Relaxed surfaces of Ge11Te13Cu4 (Cm)

Miller indices refer to the conventional cell with roughly a = 7.5 Å, b = 4.2 Å, c = 45.2 Å, beta = 91.3°. A slab's termination, or an adsorbate's site, needn't be the most stable one. Unless it was free, the lattice is the bulk crystal's, which may come from another functional.

A (001) slab (8 Cu, 22 Ge and 26 Te atoms), relaxed in r2SCAN with the first 44 atoms held:
56
Lattice="4.2216 0 0 0 7.7185 0 0 0 59.0485" pbc="T T F"
Te 0 2.867 12.489
Te 2.111 6.727 12.489
Ge 2.111 1.12 14.275
Ge 0 4.979 14.275
Te 0 0.138 15.909
Te 2.111 3.997 15.909
Ge 0 2.29 17.654
Ge 2.111 6.149 17.654
Te 2.111 1.333 19.32
Te 0 5.192 19.32
Ge 2.111 3.487 21.058
Ge 0 7.346 21.058
Te 0 2.537 22.731
Te 2.111 6.396 22.731
Ge 2.111 0.836 24.46
Ge 0 4.695 24.46
Te 2.111 3.757 26.148
Te 0 7.616 26.148
Ge 0 2.102 27.816
Ge 2.111 5.961 27.816
Te 2.111 1.418 29.633
Te 0 5.278 29.633
Cu 2.111 3.845 30.582
Cu 0 7.705 30.582
Cu 2.111 0.337 31.994
Cu 0 4.196 31.994
Te 2.111 3.336 33.174
Te 0 7.195 33.174
Ge 0 1.587 34.961
Ge 2.111 5.446 34.961
Te 2.111 0.605 36.594
Te 0 4.464 36.594
Ge 2.111 2.756 38.342
Ge 0 6.615 38.342
Te 0 1.799 40.005
Te 2.111 5.658 40.005
Ge 2.111 0.093 41.746
Ge 0 3.953 41.746
Te 2.111 2.999 43.417
Te 0 6.858 43.417
Ge 0 1.29 45.161
Ge 2.111 5.149 45.161
Te 2.111 0.34 46.833
Te 0 4.199 46.833
Ge 0 6.04 7.836
Te 0 0.769 8.913
Te 2.111 4.37 8.936
Cu 2.111 7.002 9.537
Cu 0 4.745 10.404
Cu 0 7.349 11.175
Cu 2.111 4.049 11.576
Ge 2.111 2.54 48.381
Ge 0 6.475 48.638
Te 0 1.639 50.278
Te 2.111 5.598 50.266
Ge 2.111 0.251 51.519
